Relaxed structures: F-43m BeTe(110) on P63/mmc SrCuAs(10-10)

5 cells of BeTe(110) on 3 of SrCuAs(10-10), with [1-11] along [1-21-3]; the film is strained by +1.1% and −4.9% in the plane and +0.4% along its normal. The learned potential PET-MAD placed the film on the substrate, for up to three pairs of terminations. DFT then relaxed up to 6 Å on each side of the interface, with the rest of the substrate held and the rest of the film rigid, and the same atoms of each slab alone.

The interface (36 As, 50 Be, 36 Cu, 36 Sr and 50 Te atoms), relaxed in r2SCAN+rVV10:
208
Lattice="4.242 8.5123 0 -8.484 8.5123 0 0 0 56" pbc="T T F"
Cu -6.363 6.383 6.914
Cu -2.121 6.383 6.914
Cu 2.121 6.383 6.914
As -4.242 6.378 7.749
As 0 6.378 7.749
As -4.242 14.89 7.749
Sr -2.12 4.232 9.017
Sr -6.36 8.537 9.019
Sr -2.118 8.537 9.019
Sr 2.124 8.537 9.019
Sr -6.362 12.745 9.017
Sr -2.12 12.745 9.017
As 0.001 2.127 10.143
As -4.24 10.64 10.143
As 0.001 10.64 10.143
Cu -4.245 6.385 10.187
Cu -0.002 6.385 10.187
Cu -4.245 14.897 10.187
Cu -2.12 2.131 11.409
As -2.123 6.383 11.399
As 2.119 6.383 11.399
Cu -6.362 10.643 11.409
Cu -2.12 10.643 11.409
As -2.123 14.896 11.399
Sr 0 0 12.629
Sr -4.242 4.256 12.629
Sr 0 4.256 12.629
Sr -4.242 8.512 12.629
Sr 0 8.512 12.629
Sr -4.242 12.768 12.629
As -2.121 2.128 13.853
Cu -6.363 6.384 13.853
Cu -2.121 6.384 13.853
Cu 2.121 6.384 13.853
As -6.363 10.64 13.853
As -2.121 10.64 13.853
Cu 0 2.128 15.078
As -4.242 6.384 15.078
As 0 6.384 15.078
Cu -4.242 10.64 15.078
Cu 0 10.64 15.078
As -4.242 14.897 15.078
Sr -2.121 4.256 16.302
Sr 2.121 4.256 16.302
Sr -6.363 8.512 16.302
Sr -2.121 8.512 16.302
Sr 2.121 8.512 16.302
Sr -2.121 12.768 16.302
As 0 2.128 17.527
Cu -4.242 6.384 17.527
Cu 0 6.384 17.527
As -4.242 10.64 17.527
As 0 10.64 17.527
Cu -4.242 14.897 17.527
Cu -2.121 2.128 18.751
As -6.363 6.384 18.751
As -2.121 6.384 18.751
As 2.121 6.384 18.751
Cu -6.363 10.64 18.751
Cu -2.121 10.64 18.751
Sr 0 0 19.976
Sr -4.242 4.256 19.976
Sr 0 4.256 19.976
Sr -4.242 8.512 19.976
Sr 0 8.512 19.976
Sr -4.242 12.768 19.976
As -2.121 2.128 21.201
Cu -6.363 6.384 21.201
Cu -2.121 6.384 21.201
Cu 2.121 6.384 21.201
As -6.363 10.64 21.201
As -2.121 10.64 21.201
Cu 0 2.128 22.425
As -4.242 6.384 22.425
As 0 6.384 22.425
Cu -4.242 10.64 22.425
Cu 0 10.64 22.425
As -4.242 14.897 22.425
Sr -2.143 4.272 23.646
Sr 2.128 4.287 23.625
Sr -6.365 8.492 23.643
Sr -2.123 8.494 23.642
Sr 2.119 8.517 23.645
Sr -2.115 12.764 23.674
As -0.045 2.127 24.838
Cu 0.005 6.411 24.837
Cu -4.257 6.358 24.869
As -4.215 10.627 24.883
As -0.017 10.646 24.909
Cu -4.231 14.911 24.858
Cu -6.396 10.674 25.888
As -2.133 6.384 26.068
As 2.16 6.427 26.091
Cu -2.096 10.528 26.131
Cu 2.092 10.661 26.051
As -2.141 14.882 26.127
Sr 0.011 4.407 27.175
Sr -4.251 8.401 27.271
Sr 0.044 8.405 27.309
Sr -4.227 12.798 27.294
Sr 4.23 8.511 27.366
Sr -4.322 4.365 27.516
As -6.387 10.754 28.212
As -2.173 2.459 28.471
As -2.11 10.247 28.6
Cu 0.01 2.496 29.291
Cu -4.296 10.549 29.306
Cu 0.033 10.385 29.641
Te -2.631 6.579 30.595
Be -1.583 8.821 30.582
Te 0.827 7.985 30.694
Be 2.116 10.093 30.668
Te -1.743 13.401 30.792
Te 0.114 0.879 31.177
Be 1.043 3.143 31.196
Te -5.099 11.658 31.338
Be -4.782 6.769 31.447
Be -3.883 13.576 31.645
Te -2.992 3.048 32.718
Be -2.058 5.282 32.756
Te 0.294 4.762 32.867
Be 1.314 6.946 32.886
Te -2.114 9.863 32.851
Be -1.103 12.033 32.853
Te -5.519 8.2 33.15
Be -4.416 10.319 33.181
Te -4.793 15.029 33.184
Be -7.866 8.562 33.297
Te -2.568 6.442 34.912
Te 0.779 8.191 34.932
Be -1.564 8.642 34.92
Be 1.783 10.391 34.875
Te -1.728 13.241 34.935
Be 0.954 3.575 34.951
Te -0.1 1.435 35.065
Be -4.9 6.872 35.057
Te -5.172 11.586 35.071
Be -4.084 13.69 35.069
Te -3.029 3.069 36.982
Te 0.365 4.772 36.982
Be -1.988 5.229 36.982
Be 1.406 6.932 36.982
Te -5.574 8.177 36.982
Be -7.926 8.634 36.982
Te -2.18 9.879 36.982
Be -4.533 10.337 36.982
Be -1.139 12.039 36.982
Te -4.725 14.987 36.982
Te -0.059 1.367 38.986
Be 0.982 3.527 38.986
Te -2.604 6.474 38.986
Be -4.957 6.932 38.986
Te 0.789 8.177 38.986
Be -1.563 8.634 38.986
Be 1.83 10.337 38.986
Te -5.15 11.582 38.986
Te -1.756 13.284 38.986
Be -4.108 13.742 38.986
Te -3.029 3.069 40.989
Te 0.365 4.772 40.989
Be -1.988 5.229 40.99
Be 1.406 6.932 40.99
Te -5.574 8.177 40.989
Be -7.926 8.634 40.99
Te -2.18 9.879 40.989
Be -4.533 10.337 40.99
Be -1.139 12.039 40.99
Te -4.725 14.987 40.989
Te -0.059 1.367 42.993
Be 0.982 3.527 42.993
Te -2.604 6.474 42.993
Be -4.957 6.932 42.993
Te 0.789 8.177 42.993
Be -1.563 8.634 42.993
Be 1.83 10.337 42.993
Te -5.15 11.582 42.993
Te -1.756 13.284 42.993
Be -4.108 13.742 42.993
Te -3.022 3.057 44.997
Te 0.371 4.759 44.997
Be -1.982 5.22 44.969
Be 1.411 6.923 44.969
Te -5.567 8.164 44.997
Be -7.921 8.625 44.969
Te -2.174 9.867 44.997
Be -4.528 10.328 44.969
Be -1.134 12.03 44.969
Te -4.719 14.974 44.997
Te -0.059 1.367 46.962
Te -2.604 6.475 46.962
Te 0.79 8.177 46.962
Te -5.149 11.582 46.962
Te -1.755 13.285 46.962
Be 0.977 3.538 47.055
Be -4.962 6.943 47.055
Be -1.568 8.646 47.055
Be 1.826 10.348 47.055
Be -4.113 13.753 47.055
Be -1.795 4.852 48.484
Be 1.598 6.555 48.484
Be -7.734 8.257 48.484
Be -4.34 9.96 48.484
Be -0.947 11.662 48.484
Te 0.425 4.66 49.155
Te -5.513 8.065 49.155
Te -2.12 9.767 49.155
Te 1.274 11.47 49.155
Te -4.665 14.875 49.155

The strained slab of F-43m BeTe(110) alone (50 Be and 50 Te atoms), relaxed in r2SCAN+rVV10:
100
Lattice="4.242 8.5123 0 -8.484 8.5123 0 0 0 32" pbc="T T F"
Te -0.017 1.246 6.833
Te -2.562 6.355 6.833
Te 0.833 8.056 6.833
Te -5.108 11.462 6.834
Te -1.714 13.164 6.833
Be 1.155 3.141 7.503
Be -4.784 6.547 7.504
Be -1.388 8.249 7.505
Be 2.003 9.951 7.504
Be -3.934 13.357 7.504
Be -2.01 5.232 8.932
Be 1.383 6.934 8.932
Be -7.949 8.637 8.932
Be -4.556 10.34 8.932
Be -1.162 12.042 8.932
Te -3.046 3.062 9.024
Te 0.348 4.763 9.024
Te -5.592 8.169 9.025
Te -2.199 9.872 9.025
Te -4.743 14.979 9.024
Te -0.073 1.349 10.989
Be 0.967 3.513 11.018
Te -2.617 6.456 10.989
Be -4.971 6.917 11.018
Te 0.776 8.158 10.989
Be -1.578 8.62 11.018
Be 1.815 10.322 11.018
Te -5.163 11.563 10.989
Te -1.769 13.265 10.989
Be -4.123 13.727 11.018
Te -3.047 3.062 12.995
Te 0.346 4.765 12.995
Be -2.006 5.222 12.995
Be 1.387 6.925 12.995
Te -5.592 8.17 12.995
Be -7.945 8.627 12.995
Te -2.199 9.872 12.995
Be -4.551 10.33 12.995
Be -1.158 12.032 12.995
Te -4.744 14.979 12.995
Te -0.078 1.36 14.998
Be 0.963 3.52 14.999
Te -2.623 6.467 14.998
Be -4.976 6.925 14.999
Te 0.771 8.17 14.998
Be -1.582 8.627 14.999
Be 1.812 10.33 14.999
Te -5.168 11.575 14.998
Te -1.775 13.277 14.998
Be -4.127 13.735 14.999
Te -3.047 3.062 17.002
Te 0.346 4.765 17.002
Be -2.006 5.222 17.003
Be 1.387 6.925 17.003
Te -5.592 8.17 17.002
Be -7.945 8.627 17.003
Te -2.199 9.872 17.002
Be -4.551 10.33 17.003
Be -1.158 12.032 17.003
Te -4.744 14.979 17.002
Te -0.078 1.36 19.006
Be 0.963 3.52 19.006
Te -2.623 6.467 19.006
Be -4.976 6.925 19.006
Te 0.771 8.17 19.006
Be -1.582 8.627 19.006
Be 1.812 10.33 19.006
Te -5.168 11.575 19.006
Te -1.775 13.277 19.006
Be -4.127 13.735 19.006
Te 0.353 4.752 21.01
Be -2.001 5.213 20.982
Be 1.393 6.916 20.982
Te -5.586 8.157 21.01
Be -7.94 8.618 20.982
Te -2.192 9.86 21.01
Be -4.546 10.321 20.982
Te 1.201 11.562 21.01
Be -1.153 12.023 20.982
Te -4.737 14.967 21.01
Te -0.077 1.36 22.975
Te -2.623 6.468 22.975
Te 0.771 8.17 22.975
Te -5.168 11.575 22.975
Te -1.774 13.278 22.975
Be 0.959 3.531 23.068
Be -4.98 6.936 23.068
Be -1.587 8.639 23.068
Be 1.807 10.341 23.068
Be -4.132 13.746 23.068
Be -1.814 4.845 24.497
Be 1.579 6.548 24.497
Be -7.753 8.25 24.497
Be -4.359 9.953 24.497
Be -0.966 11.655 24.497
Te 0.407 4.653 25.167
Te -5.532 8.058 25.167
Te -2.139 9.76 25.167
Te 1.255 11.463 25.167
Te -4.684 14.868 25.167
